Relaxed structures: I-43m Ca4Al6O13(100) on P4mm BaTiO3(100)

1 cell of Ca4Al6O13(100) on 5 of BaTiO3(100), with [001] along [02-1]; the film is strained by +2.8% and +1.2% in the plane and −2.5% along its normal. The learned potential PET-MAD placed the film on the substrate, for up to three pairs of terminations. DFT then relaxed up to 6 Å on each side of the interface, with the rest of the substrate held and the rest of the film rigid, and the same atoms of each slab alone.

The interface (30 Al, 25 Ba, 20 Ca, 140 O and 25 Ti atoms), relaxed in r2SCAN+rVV10:
240
Lattice="-7.9523 4.0379 0 -3.9762 -8.0758 0 0 0 56" pbc="T T F"
Ba -3.967 -8.055 7.545
O -5.971 -6.108 7.5
Ba -7.943 -4.018 7.545
Ba -3.967 -4.018 7.545
O -9.947 -2.07 7.5
O -5.971 -2.07 7.5
O -1.995 -2.07 7.5
Ba -7.943 0.02 7.545
Ba -3.966 0.02 7.545
O -5.971 1.968 7.5
O -3.985 -6.096 9.41
Ti -5.949 -6.001 9.393
O -9.943 -4.107 9.403
O -5.966 -4.107 9.403
O -7.961 -2.058 9.41
O -3.985 -2.058 9.41
Ti -9.925 -1.964 9.393
Ti -5.949 -1.964 9.393
Ti -1.972 -1.964 9.393
O -9.943 -0.069 9.403
O -5.966 -0.069 9.403
O -1.99 -0.069 9.403
O -7.961 1.98 9.41
O -3.985 1.98 9.41
Ti -5.949 2.074 9.393
O -5.966 -6.103 11.44
O -9.943 -2.065 11.44
O -5.966 -2.065 11.44
O -1.99 -2.065 11.44
O -5.966 1.973 11.44
Ba -3.973 -8.062 11.45
Ba -7.949 -4.024 11.45
Ba -3.973 -4.024 11.45
Ba -7.949 0.014 11.45
Ba -3.973 0.014 11.45
O -3.976 -6.101 13.41
Ti -5.964 -5.989 13.41
O -9.94 -4.123 13.41
O -5.964 -4.123 13.41
O -7.952 -2.064 13.41
O -3.976 -2.063 13.41
Ti -9.94 -1.951 13.41
Ti -5.964 -1.951 13.41
Ti -1.988 -1.951 13.41
O -9.94 -0.085 13.41
O -5.964 -0.085 13.41
O -1.988 -0.085 13.41
O -7.952 1.974 13.41
O -3.976 1.974 13.41
Ti -5.964 2.087 13.41
Ba -3.976 -8.063 15.399
O -5.964 -6.101 15.399
Ba -7.952 -4.025 15.399
Ba -3.976 -4.025 15.399
O -9.94 -2.064 15.399
O -5.964 -2.063 15.399
O -1.988 -2.063 15.399
Ba -7.952 0.013 15.399
Ba -3.976 0.013 15.399
O -5.964 1.974 15.399
O -3.976 -6.101 17.387
Ti -5.964 -5.989 17.387
O -9.94 -4.123 17.387
O -5.964 -4.123 17.387
O -7.952 -2.064 17.387
O -3.976 -2.063 17.387
Ti -9.94 -1.951 17.387
Ti -5.964 -1.951 17.387
Ti -1.988 -1.951 17.387
O -9.94 -0.085 17.387
O -5.964 -0.085 17.387
O -1.988 -0.085 17.387
O -7.952 1.974 17.387
O -3.976 1.974 17.387
Ti -5.964 2.087 17.387
Ba -3.976 -8.063 19.375
O -5.964 -6.101 19.375
Ba -7.952 -4.025 19.375
Ba -3.976 -4.025 19.375
O -9.94 -2.064 19.375
O -5.964 -2.063 19.375
O -1.988 -2.063 19.375
Ba -7.952 0.013 19.375
Ba -3.976 0.013 19.375
O -5.964 1.974 19.375
Ti -6.009 -5.994 21.309
Ti -5.99 -1.937 21.299
Ti -6.007 2.095 21.35
O -3.971 -6.113 21.376
O -9.932 -4.139 21.357
O -5.937 -4.144 21.375
O -7.893 -2.066 21.374
O -3.963 -2.065 21.359
Ti -10.015 -1.951 21.409
Ti -2.037 -1.939 21.428
O -9.934 -0.092 21.355
O -5.939 -0.1 21.373
O -1.97 -0.071 21.376
O -7.9 1.964 21.38
O -3.935 1.968 21.355
Ba -8.002 -3.992 23.338
O -9.967 -2.056 23.322
O -1.992 -2.051 23.324
Ba -8.01 -0.008 23.337
O -6.004 -6.125 23.395
Ba -3.912 -4.024 23.383
O -5.899 -2.053 23.371
Ba -3.941 -0.028 23.444
O -5.894 1.984 23.363
Ba -7.977 3.981 23.444
Ti -6.064 -5.93 25.204
O -5.926 -4.061 25.249
Ti -5.941 -2.135 25.18
O -4.08 -6.126 25.33
O -9.685 -4.048 25.264
O -5.905 0.033 25.332
O -7.819 1.938 25.331
Ti -5.966 1.917 25.269
O -7.862 -6.067 25.436
O -7.733 -1.949 25.426
O -9.881 -0.126 25.41
O -3.944 -2.054 25.471
Ti -10.215 -1.953 25.474
O -1.891 -0.116 25.577
Ti -2.11 -1.965 25.675
Ca -7.814 -0.048 26.675
Al -9.123 -3.957 26.992
O -10.239 -2.556 27.203
O -1.598 -2.253 27.436
O -6.104 2.674 27.394
Ca -0.32 0.022 27.5
O -7.744 -3.515 27.896
O -5.848 0.117 28.237
O -8.685 -0.738 28.576
Al -6.168 1.725 28.876
Al -9.222 0.875 28.966
O -4.954 -6.825 29.145
Al -8.134 -2.324 29.106
Al -5.413 -1.033 29.382
O -7.794 1.73 29.576
O -6.632 -2.009 30.018
Ca -3.263 -5.718 30.077
O -2.568 -3.444 30.06
O -5.041 2.179 30.119
O -9.347 -2.946 30.203
O -3.937 -0.943 30.198
Ca -2.89 1.17 30.202
Al -9.159 -4.427 31.103
Al -3.223 -2.262 31.147
Ca -7.787 1.6 31.918
O -7.667 -4.249 32.014
O -1.909 -1.548 32.046
O -10.57 -4.602 32.128
O -4.438 -3.078 32.096
Ca -6.544 -2.319 32.224
O -3.466 -5.83 32.485
O -2.855 1.156 32.481
Al -7.109 -5.353 33.231
Al -4.128 -4.384 33.239
Al -11.142 -3.36 33.233
O -7.137 -0.319 33.241
Al -2.192 -0.29 33.236
O -5.674 -4.699 34.004
O -0.648 0.023 34.005
O -2.962 -3.804 34.419
O -3.36 -0.874 34.412
O -8.321 -5.626 34.468
O -9.931 -3.089 34.472
Ca -8.997 -1.007 34.513
Ca -5.276 0.365 34.516
Al -9.124 -4.357 35.381
Al -3.16 -2.336 35.373
Ca -5.803 -4.49 36.244
Ca -0.513 -0.183 36.247
O -7.868 -3.531 36.293
O -4.621 -2.525 36.338
O -1.703 -2.144 36.343
O -6.402 2.895 36.296
O -8.819 -0.863 36.762
O -5.454 0.227 36.766
O -5.149 -6.376 37.523
Al -8.156 -2.308 37.518
Al -5.177 -1.341 37.514
Al -9.097 0.703 37.512
Al -6.116 1.673 37.521
O -6.612 -1.996 38.286
O -7.662 1.358 38.285
O -2.357 -3.607 38.749
O -9.325 -2.893 38.693
O -4.95 2.253 38.7
Ca -3.288 -5.691 38.797
O -3.966 -1.07 38.753
Ca -3.033 1.012 38.794
Al -9.124 -4.355 39.654
Al -3.16 -2.338 39.662
Ca -6.477 -2.202 40.528
Ca -7.791 1.567 40.526
O -10.585 -4.544 40.619
O -7.667 -4.163 40.624
O -4.414 -3.162 40.577
O -1.904 -1.512 40.574
O -3.466 -5.83 41.047
O -2.855 1.156 41.043
Al -7.109 -5.353 41.793
Al -4.128 -4.384 41.802
Al -11.142 -3.36 41.795
O -7.137 -0.319 41.804
Al -2.192 -0.29 41.799
O -5.674 -4.699 42.566
O -0.648 0.023 42.567
O -2.939 -3.79 42.941
O -3.388 -0.867 42.947
O -8.324 -5.61 43.038
O -9.912 -3.123 43.027
Ca -5.25 0.403 43.048
Ca -9.034 -1.029 43.11
Al -3.126 -2.327 43.892
Al -9.104 -4.349 43.99
Ca -5.786 -4.534 44.803
Ca -0.452 -0.126 44.837
O -7.881 -3.533 44.937
O -4.567 -2.528 44.895
O -1.692 -2.166 44.872
O -6.323 2.915 44.988
O -8.913 -0.945 45.373
O -5.367 0.216 45.364
O -4.638 -6.152 45.707
Al -5.392 -1.413 45.876
Al -9.19 0.651 46.061
Al -8.154 -2.333 46.196
Al -6.084 1.62 46.17
O -7.688 1.255 46.729
O -6.572 -2.049 46.878
Ca -3.27 -5.551 47.255
O -9.328 -2.796 47.409
O -2.242 -3.442 47.504
O -5.279 2.289 47.566
Al -9.989 -4.294 47.887
O -11.607 -4.126 48.391
Ca -8.635 1.972 48.508

The strained slab of I-43m Ca4Al6O13(100) alone (30 Al, 20 Ca and 65 O atoms), relaxed in r2SCAN+rVV10:
115
Lattice="-7.9523 4.0379 0 -3.9762 -8.0758 0 0 0 35.84" pbc="T T F"
O -10.738 -2.536 6.926
Ca -9.966 -0.472 6.948
Al -9.656 -3.698 7.521
O -8.04 -3.379 7.901
O -1.708 -2.448 7.924
O -6.46 2.942 8.004
Ca -0.669 -0.365 8.185
O -5.404 0.288 8.563
O -8.778 -0.845 8.706
Al -6.101 1.742 9.231
Al -8.057 -2.324 9.287
Al -9.096 0.753 9.358
Al -5.242 -1.031 9.577
O -4.954 -6.954 9.712
O -6.518 -2.028 10.097
O -7.659 1.483 10.05
O -9.211 -2.929 10.477
O -3.852 -1.081 10.544
O -4.978 2.249 10.486
Ca -3.253 -5.833 10.616
O -2.366 -3.608 10.579
Ca -2.955 1.096 10.632
Al -9.098 -4.379 11.462
Al -3.13 -2.363 11.531
Ca -7.751 1.61 12.329
O -10.55 -4.521 12.445
O -7.634 -4.207 12.428
Ca -6.503 -2.261 12.419
O -4.416 -3.119 12.451
O -1.882 -1.559 12.456
O -3.446 -5.832 12.886
O -2.834 1.154 12.882
Al -7.088 -5.356 13.632
Al -4.108 -4.386 13.641
Al -11.121 -3.362 13.634
O -7.117 -0.322 13.643
Al -2.171 -0.292 13.638
O -5.653 -4.701 14.405
O -0.627 0.021 14.406
O -2.942 -3.806 14.82
O -3.34 -0.876 14.813
O -8.301 -5.628 14.87
O -9.911 -3.091 14.873
Ca -8.977 -1.009 14.914
Ca -5.256 0.363 14.917
Al -9.104 -4.359 15.783
Al -3.14 -2.339 15.774
Ca -5.783 -4.492 16.646
Ca -0.493 -0.186 16.648
O -7.848 -3.533 16.694
O -4.601 -2.527 16.739
O -1.683 -2.147 16.744
O -6.382 2.892 16.697
O -8.799 -0.865 17.163
O -5.434 0.225 17.167
O -5.128 -6.379 17.924
Al -8.136 -2.311 17.919
Al -5.157 -1.343 17.915
Al -9.076 0.701 17.913
Al -6.096 1.671 17.922
O -6.592 -1.998 18.687
O -7.641 1.356 18.686
O -9.304 -2.895 19.095
O -4.93 2.251 19.102
Ca -3.268 -5.694 19.198
O -2.337 -3.609 19.151
O -3.946 -1.073 19.154
Ca -3.013 1.01 19.195
Al -9.104 -4.358 20.055
Al -3.139 -2.341 20.064
Ca -6.457 -2.205 20.929
Ca -7.771 1.564 20.927
O -10.565 -4.546 21.02
O -7.647 -4.166 21.025
O -4.394 -3.164 20.978
O -1.883 -1.514 20.975
O -3.446 -5.832 21.448
O -2.834 1.154 21.445
Al -7.088 -5.356 22.195
Al -4.108 -4.386 22.203
Al -11.121 -3.362 22.196
O -7.117 -0.322 22.205
Al -2.171 -0.292 22.2
O -5.653 -4.701 22.967
O -0.627 0.021 22.969
O -2.919 -3.792 23.342
O -3.367 -0.869 23.348
O -8.304 -5.612 23.439
O -9.892 -3.125 23.429
Ca -5.23 0.401 23.449
Ca -9.014 -1.032 23.512
Al -3.106 -2.33 24.293
Al -9.083 -4.351 24.391
Ca -5.766 -4.536 25.204
Ca -0.432 -0.128 25.238
O -7.861 -3.535 25.338
O -4.547 -2.531 25.296
O -1.672 -2.168 25.273
O -6.302 2.913 25.389
O -8.893 -0.947 25.774
O -5.347 0.214 25.766
O -4.618 -6.154 26.108
Al -5.372 -1.416 26.277
Al -9.169 0.649 26.462
Al -8.134 -2.335 26.597
Al -6.064 1.618 26.571
O -7.668 1.253 27.13
O -6.552 -2.051 27.279
Ca -3.25 -5.553 27.656
O -9.308 -2.799 27.81
O -2.222 -3.445 27.906
O -5.258 2.286 27.967
Al -9.969 -4.296 28.288
O -11.586 -4.129 28.792
Ca -8.614 1.97 28.909

The interface (30 Al, 25 Ba, 20 Ca, 140 O and 25 Ti atoms), relaxed in r2SCAN+rVV10:
240
Lattice="-7.9523 4.0379 0 -3.9762 -8.0758 0 0 0 56" pbc="T T F"
O -3.88 -6.147 7.356
O -9.894 -4.188 7.378
O -5.917 -4.189 7.378
O -7.856 -2.109 7.356
O -3.88 -2.109 7.356
O -9.893 -0.151 7.378
O -5.917 -0.151 7.378
O -1.941 -0.151 7.378
O -7.856 1.929 7.356
O -3.88 1.929 7.356
Ti -6.04 -5.98 7.489
Ti -10.016 -1.942 7.489
Ti -6.04 -1.942 7.489
Ti -2.064 -1.942 7.489
Ti -6.04 2.096 7.489
Ba -7.971 -4.029 9.289
Ba -3.995 -4.029 9.289
Ba -7.971 0.009 9.289
Ba -3.995 0.009 9.289
Ba -0.019 0.009 9.289
O -5.942 -6.109 9.369
O -9.918 -2.072 9.369
O -5.942 -2.072 9.369
O -1.966 -2.072 9.369
O -5.942 1.966 9.369
O -3.928 -6.114 11.356
Ti -6.033 -5.975 11.374
O -9.921 -4.141 11.359
O -5.945 -4.141 11.359
O -7.904 -2.076 11.356
O -3.928 -2.076 11.356
Ti -10.009 -1.937 11.374
Ti -6.033 -1.937 11.374
Ti -2.057 -1.937 11.374
O -9.921 -0.103 11.359
O -5.945 -0.103 11.359
O -1.969 -0.103 11.359
O -7.904 1.962 11.356
O -3.928 1.962 11.356
Ti -6.033 2.101 11.374
Ba -3.976 -8.063 13.342
O -5.964 -6.101 13.342
Ba -7.952 -4.025 13.342
Ba -3.976 -4.025 13.342
O -9.94 -2.064 13.342
O -5.964 -2.063 13.342
O -1.988 -2.063 13.342
Ba -7.952 0.013 13.342
Ba -3.976 0.013 13.342
O -5.964 1.974 13.342
O -3.976 -6.101 15.33
Ti -5.964 -5.989 15.33
O -9.94 -4.123 15.33
O -5.964 -4.123 15.33
O -7.952 -2.064 15.33
O -3.976 -2.063 15.33
Ti -9.94 -1.951 15.33
Ti -5.964 -1.951 15.33
Ti -1.988 -1.951 15.33
O -9.94 -0.085 15.33
O -5.964 -0.085 15.33
O -1.988 -0.085 15.33
O -7.952 1.974 15.33
O -3.976 1.974 15.33
Ti -5.964 2.087 15.33
Ba -3.976 -8.063 17.318
O -5.964 -6.101 17.318
Ba -7.952 -4.025 17.318
Ba -3.976 -4.025 17.318
O -9.94 -2.064 17.318
O -5.964 -2.063 17.318
O -1.988 -2.063 17.318
Ba -7.952 0.013 17.318
Ba -3.976 0.013 17.318
O -5.964 1.974 17.318
O -3.976 -6.101 19.306
Ti -5.964 -5.989 19.306
O -9.94 -4.123 19.306
O -5.964 -4.123 19.306
O -7.952 -2.064 19.306
O -3.976 -2.063 19.306
Ti -9.94 -1.951 19.306
Ti -5.964 -1.951 19.306
Ti -1.988 -1.951 19.306
O -9.94 -0.085 19.306
O -5.964 -0.085 19.306
O -1.988 -0.085 19.306
O -7.952 1.974 19.306
O -3.976 1.974 19.306
Ti -5.964 2.087 19.306
O -5.971 -6.123 21.266
Ba -11.914 -4.02 21.29
Ba -7.94 -4.032 21.273
Ba -3.987 -4.031 21.281
O -9.953 -2.068 21.283
O -5.948 -2.069 21.257
O -1.999 -2.05 21.327
Ba -7.924 0.003 21.261
Ba -3.99 0.023 21.288
O -5.976 1.988 21.3
O -7.973 -2.07 23.225
O -3.973 -6.109 23.305
Ti -5.922 -6.008 23.323
O -9.932 -4.116 23.349
O -5.97 -4.115 23.272
Ti -5.928 -1.993 23.337
Ti -9.9 -1.936 23.279
Ti -1.972 -1.942 23.261
O -9.951 -0.066 23.282
O -5.914 -0.082 23.282
O -2.02 -0.089 23.33
O -7.977 1.999 23.294
O -4.015 1.985 23.326
Ti -5.937 2.09 23.335
O -3.97 -2.08 23.363
Ba -7.87 0.029 25.009
O -5.99 -6.092 25.161
Ba -7.948 -4.143 25.2
O -6.078 -2.101 25.184
O -9.852 -2 25.23
Ba -3.933 -7.926 25.341
Ba -4.049 -4.042 25.304
O -1.969 -2.074 25.326
Ba -3.954 0.003 25.324
O -6.007 1.949 25.313
Al -1.903 -2.291 27.089
Ca -9.199 -1.729 27.305
O -8.709 0.469 27.476
O -3.527 -2.636 27.613
O -1.16 -0.823 27.712
O -10.146 -3.798 27.817
Ca -6.931 2.099 27.869
O -6.525 -6.406 28.337
O -3.158 -5.302 28.317
Al -3.618 -3.735 28.973
Al -1.71 0.245 28.98
Al -10.785 -2.809 29.131
Al -6.463 -5.051 29.335
O -6.605 0.827 29.539
O -5.237 -3.941 29.682
O -4.283 -7.337 29.953
O -9.356 -2.409 30.123
O -2.864 -0.386 30.113
O -2.605 -3.255 30.332
Ca -8.422 -0.126 30.325
O -7.789 -4.922 30.384
Ca -4.679 0.956 30.404
Al -8.621 -3.593 31.214
Al -2.692 -1.729 31.2
Ca -5.277 -3.712 32.051
O -7.364 -2.783 32.132
Ca -4.039 -7.591 32.179
O -9.875 -4.364 32.176
O -4.149 -1.777 32.184
O -1.236 -1.461 32.155
O -8.327 -0.114 32.613
O -4.962 0.976 32.609
O -4.656 -5.625 33.37
Al -7.664 -1.56 33.368
Al -4.684 -0.591 33.359
Al -8.603 1.454 33.361
Al -5.625 2.421 33.365
O -6.119 -1.246 34.132
O -7.169 2.109 34.133
O -8.432 -5.07 34.54
O -8.831 -2.141 34.548
Ca -6.516 -6.31 34.644
Ca -2.795 -4.937 34.641
O -1.862 -2.855 34.6
O -3.471 -0.318 34.597
Al -8.633 -3.608 35.501
Al -2.669 -1.587 35.51
O -3.925 -2.413 36.421
Ca -5.989 -1.454 36.373
O -1.414 -0.763 36.424
Ca -7.304 2.315 36.375
O -10.09 -3.8 36.471
O -7.171 -3.419 36.466
O -6.339 -6.171 36.894
O -2.974 -5.081 36.891
Al -6.615 -4.603 37.642
Al -3.637 -3.636 37.646
Al -10.648 -2.61 37.641
Al -1.7 0.459 37.649
O -6.644 0.432 37.651
O -4.131 -7.302 38.413
O -5.181 -3.948 38.414
O -2.468 -3.052 38.822
O -2.866 -0.122 38.829
O -7.826 -4.874 38.881
O -9.436 -2.337 38.878
Ca -8.504 -0.253 38.925
Ca -4.783 1.12 38.922
Al -8.633 -3.606 39.791
Al -2.669 -1.589 39.782
Ca -4.001 -7.511 40.654
O -9.889 -4.432 40.702
Ca -5.316 -3.742 40.656
O -7.378 -2.782 40.705
O -1.207 -1.4 40.747
O -4.126 -1.781 40.752
O -8.327 -0.114 41.175
O -4.962 0.976 41.172
O -4.656 -5.625 41.932
Al -7.664 -1.56 41.93
Al -4.684 -0.591 41.922
Al -8.603 1.454 41.923
Al -5.625 2.421 41.927
O -6.119 -1.246 42.694
O -7.169 2.109 42.696
O -8.405 -5.077 43.075
O -8.854 -2.154 43.069
Ca -6.542 -6.347 43.176
Ca -2.758 -4.915 43.239
O -1.88 -2.821 43.156
O -3.469 -0.334 43.166
Al -8.667 -3.617 44.02
Al -2.689 -1.595 44.118
Ca -6.007 -1.411 44.931
O -10.1 -3.779 45
O -7.225 -3.416 45.023
Ca -7.364 2.257 44.965
O -3.912 -2.411 45.066
O -1.494 -0.783 45.116
O -6.426 -6.16 45.493
O -2.879 -5 45.501
O -7.154 0.208 45.836
Al -6.401 -4.531 46.004
Al -10.555 -2.557 46.189
Al -3.639 -3.612 46.324
Al -1.732 0.511 46.298
O -4.104 -7.199 46.857
O -5.22 -3.896 47.006
Ca -8.522 -0.393 47.383
O -2.465 -3.148 47.538
O -9.55 -2.502 47.633
O -2.538 -0.157 47.694
Al -1.803 -1.65 48.015
O -8.138 2.22 48.519
Ca -11.11 -3.878 48.636
